Relaxed surfaces of Be2CuAlTe4 (I-42m)

Miller indices refer to the conventional cell with roughly a = 5.8 Å, c = 11.6 Å. A slab's termination, or an adsorbate's site, needn't be the most stable one. Unless it was free, the lattice is the bulk crystal's, which may come from another functional.

A (110) slab (3 Al, 6 Be, 3 Cu and 12 Te atoms), relaxed in r2SCAN+rVV10 with the first 8 atoms held:
24
Lattice="7.1472 0 0 -2.4177 6.7258 0 0 0 24.5795" pbc="T T F"
Cu 0 0 11.241
Te 2.432 0.752 11.241
Al 2.365 3.363 11.241
Te 4.845 4.183 11.241
Be 3.574 0 13.297
Te 5.873 0.896 13.255
Be -1.209 3.363 13.297
Te 1.091 4.259 13.338
Te 2.588 0.736 7.018
Te 4.912 4.041 7.018
Cu 2.697 3.129 7.697
Al -2.042 6.462 7.719
Be 3.539 0.015 9.15
Be 5.913 3.39 9.15
Te 5.835 0.923 9.231
Te 1.067 4.275 9.162
Te 2.472 0.875 15.317
Te 4.742 4.103 15.317
Al -2.408 6.719 15.385
Cu 2.223 3.463 15.524
Be -0.822 3.201 16.878
Be 1.439 6.416 16.878
Te 5.935 0.853 17.534
Te 1.116 4.241 17.721

A (102) slab (5 Al, 10 Be, 5 Cu and 20 Te atoms), relaxed in r2SCAN+rVV10:
40
Lattice="5.814 0 0 0 16.4904 0 0 0 22.6816" pbc="T T F"
Te 4.217 12.183 6.774
Te 4.272 3.923 6.947
Te 4.438 8.338 7.136
Te 4.503 16.483 7.282
Cu 3.325 6.152 7.644
Be 3.188 10.234 7.734
Be 3.233 1.978 7.832
Al 3.474 14.23 8.051
Al 5.664 4.19 9.115
Cu 5.392 12.506 9.072
Te 1.368 6.316 9.2
Be 5.688 8.283 9.181
Te 1.233 10.377 9.168
Te 1.383 2.018 9.298
Be -0.001 0.023 9.358
Te 1.322 14.438 9.474
Be 2.768 6.238 11.196
Cu 2.908 2.096 11.341
Te 4.248 8.213 11.275
Al 2.698 10.341 11.341
Te 4.28 16.438 11.318
Te 4.28 4.244 11.363
Te 4.248 12.469 11.406
Be 2.768 14.444 11.486
Te 1.322 6.244 13.208
Be -0.001 4.168 13.324
Te 1.383 2.173 13.383
Te 1.233 10.305 13.513
Be 5.688 12.399 13.501
Te 1.368 14.366 13.482
Al 5.664 0.002 13.566
Cu 5.392 8.176 13.609
Al 3.474 6.452 14.631
Be 3.233 2.213 14.85
Be 3.188 10.448 14.947
Cu 3.325 14.53 15.038
Te 4.503 4.199 15.4
Te 4.438 12.343 15.545
Te 4.272 0.268 15.734
Te 4.217 8.499 15.907

A (101) slab (6 Al, 12 Be, 6 Cu and 24 Te atoms), relaxed in r2SCAN+rVV10 with the first 22 atoms held:
48
Lattice="7.1472 0 0 -2.4177 10.6227 0 0 0 29.8778" pbc="T T F"
Te 1.274 4.238 11.754
Te 3.638 9.55 11.754
Cu 4.782 1.053 12.336
Cu 0 6.364 12.336
Te 2.35 0.577 12.918
Te 4.715 5.888 12.918
Be 1.209 2.644 13.637
Be 3.574 7.955 13.637
Te 6.056 2.044 14.304
Te 1.274 7.356 14.304
Al 4.782 4.235 14.939
Al 0 9.546 14.939
Te 2.302 3.716 15.574
Te 4.667 9.027 15.574
Be 5.991 0.515 16.24
Be 1.209 5.826 16.24
Te -1.091 5.291 16.96
Te 1.274 10.603 16.96
Cu 2.418 2.106 17.542
Cu 4.782 7.417 17.542
Te -0.014 1.63 18.124
Te 2.35 6.941 18.124
Te 2.078 9.992 7.537
Te 0.005 4.95 7.635
Cu 4.356 10.621 7.923
Be 3.738 1.17 8.888
Te 3.603 6.196 8.982
Be -1.171 6.468 8.973
Te 1.357 1.067 9.197
Al 0.064 3.377 9.6
Al 2.449 8.435 9.668
Te 4.76 2.701 10.374
Te -0.067 8.036 10.404
Be 3.54 4.809 11.006
Be -1.225 10.076 11.097
Be 1.21 8.987 18.797
Be 6.046 3.702 18.856
Te 3.689 3.197 19.465
Te -1.107 8.489 19.506
Al 2.354 5.352 20.227
Al 0.117 0.122 20.267
Te 2.268 10.199 20.693
Te -0.081 4.663 20.884
Be -1.455 6.6 20.908
Be 3.157 1.438 20.969
Cu 2.703 8.199 21.944
Te 1.284 1.127 22.283
Te 3.796 6.102 22.308

A (001) slab (3 Al, 6 Be, 3 Cu and 12 Te atoms), relaxed in r2SCAN+rVV10:
24
Lattice="5.814 0 0 0 5.814 0 0 0 31.7993" pbc="T T F"
Te 1.564 1.32 8.408
Te 4.25 4.494 8.408
Be 0 2.907 8.601
Al 0 0 10.049
Cu 2.907 2.907 9.981
Te 4.327 1.496 11.608
Te 1.487 4.318 11.608
Be 2.907 0 12.973
Be 0 2.907 12.977
Te 1.424 1.422 14.343
Te 4.39 4.392 14.343
Cu 0 0 15.9
Al 2.907 2.907 15.9
Te 4.39 1.422 17.456
Te 1.424 4.392 17.456
Be 2.907 0 18.826
Be 0 2.907 18.822
Te 1.487 1.496 20.191
Te 4.327 4.318 20.191
Al 0 0 21.75
Cu 2.907 2.907 21.818
Be 0 2.907 23.198
Te 4.25 1.32 23.391
Te 1.564 4.494 23.391
